Relaxed surfaces of SnPbS3 (Pnma)

Miller indices refer to the conventional cell with roughly a = 8.7 Å, b = 3.8 Å, c = 14.0 Å. A slab's termination, or an adsorbate's site, needn't be the most stable one. Unless it was free, the lattice is the bulk crystal's, which may come from another functional.

A (001) slab (4 Pb, 12 S and 4 Sn atoms), relaxed in r2SCAN+rVV10:
20
Lattice="3.8104 0 0 0 8.7824 0 0 0 27.4454" pbc="T T F"
S 0.953 6.969 7.191
Pb 2.858 8.766 7.949
S 2.858 4.157 8.665
Sn 0.953 5.787 9.369
S 0.953 1.416 10.142
S 2.858 7.327 10.266
Sn 2.858 2.963 10.93
S 0.953 4.598 11.658
Pb 0.953 0 12.646
S 2.858 1.931 13.202
S 2.858 6.322 14.243
Pb 0.953 4.391 14.799
S 0.953 0.207 15.788
Sn 2.858 7.354 16.516
S 2.858 2.935 17.18
S 0.953 5.807 17.304
Sn 0.953 1.396 18.076
S 2.858 8.548 18.78
Pb 2.858 4.375 19.497
S 0.953 2.578 20.255

A (103) slab (12 Pb, 36 S and 12 Sn atoms), relaxed in r2SCAN+rVV10:
60
Lattice="3.8104 0 0 0 29.8644 0 0 0 31.1598" pbc="T T F"
Pb 0.953 27.532 7.192
S 2.858 29.381 7.43
S 0.953 12.31 9.907
S 0.953 27.402 9.859
S 2.858 15.514 9.96
Sn 2.858 29.163 9.971
S 0.953 1.077 10.147
S 0.953 18.7 10.076
Sn 2.858 13.359 11.276
Sn 0.953 16.61 11.385
Pb 0.953 4.877 11.559
Pb 0.953 10.059 11.556
S 2.858 6.88 11.736
Pb 2.858 19.891 11.654
S 2.858 29.041 12.516
Sn 0.953 0.944 12.712
S 2.858 2.698 12.797
S 0.953 14.395 12.767
S 2.858 11.388 12.916
S 2.858 17.469 12.92
S 0.953 26.273 14.023
S 2.858 23.123 14.12
Sn 2.858 6.832 14.227
S 0.953 20.1 14.206
S 0.953 5.091 14.281
S 0.953 8.613 14.357
S 0.953 0.725 15.198
Pb 0.953 12.889 15.408
Sn 0.953 24.26 15.471
Pb 2.858 27.602 15.45
Pb 0.953 17.759 15.709
Sn 2.858 21.101 15.689
Pb 2.858 2.607 15.751
S 2.858 14.772 15.961
S 2.858 6.883 16.803
Sn 0.953 8.664 16.933
S 2.858 10.406 16.879
S 0.953 22.238 17.04
S 2.858 25.261 16.954
S 2.858 19.087 17.137
S 0.953 4.108 18.244
S 0.953 27.892 18.239
S 2.858 1.101 18.393
S 0.953 12.798 18.362
Sn 2.858 14.552 18.448
S 0.953 16.32 18.644
S 0.953 8.617 19.423
Pb 0.953 25.469 19.506
Pb 2.858 5.437 19.604
Pb 2.858 10.619 19.6
Sn 2.858 28.751 19.775
Sn 0.953 2.138 19.884
S 2.858 14.419 21.013
S 2.858 26.661 21.084
Sn 0.953 16.198 21.188
S 0.953 29.847 21.2
S 2.858 3.186 21.252
S 2.858 17.959 21.3
S 0.953 15.98 23.73
Pb 2.858 17.829 23.968

A (102) slab (8 Pb, 24 S and 8 Sn atoms), relaxed in r2SCAN+rVV10 with the first 18 atoms held:
40
Lattice="3.8104 0 0 0 22.4995 0 0 0 23.8008" pbc="T T F"
S 2.858 19.637 9.931
Pb 2.858 5.95 10.032
S 0.953 13.247 10.112
S 0.953 8.869 10.317
S 0.953 0.164 10.412
Sn 2.858 14.946 10.406
S 0.953 16.693 10.844
S 2.858 3.235 11.102
Pb 2.858 10.733 11.084
S 0.953 5.552 12.698
Pb 0.953 20.554 12.717
S 2.858 14.593 12.957
S 2.858 8.623 13.389
Sn 0.953 16.34 13.395
S 2.858 22.418 13.484
S 2.858 18.039 13.689
Pb 0.953 2.837 13.769
S 0.953 11.65 13.87
S 2.858 7.844 7.146
S 0.953 21.174 7.202
Pb 0.953 13.528 7.405
S 2.858 1.797 7.868
Sn 0.953 9.269 7.926
S 2.858 11.123 8.017
S 2.858 15.456 7.971
Pb 0.953 18.652 8.315
S 0.953 4.879 8.401
Sn 2.858 21.948 8.761
Sn 0.953 2.646 9.467
Sn 2.858 6.141 14.334
Sn 0.953 9.338 15.04
S 2.858 3.908 15.399
Pb 2.858 12.634 15.485
S 0.953 15.83 15.829
S 0.953 20.164 15.784
S 0.953 6.99 15.933
Sn 2.858 22.017 15.875
Pb 2.858 17.758 16.396
S 2.858 10.113 16.599
S 0.953 0.943 16.655
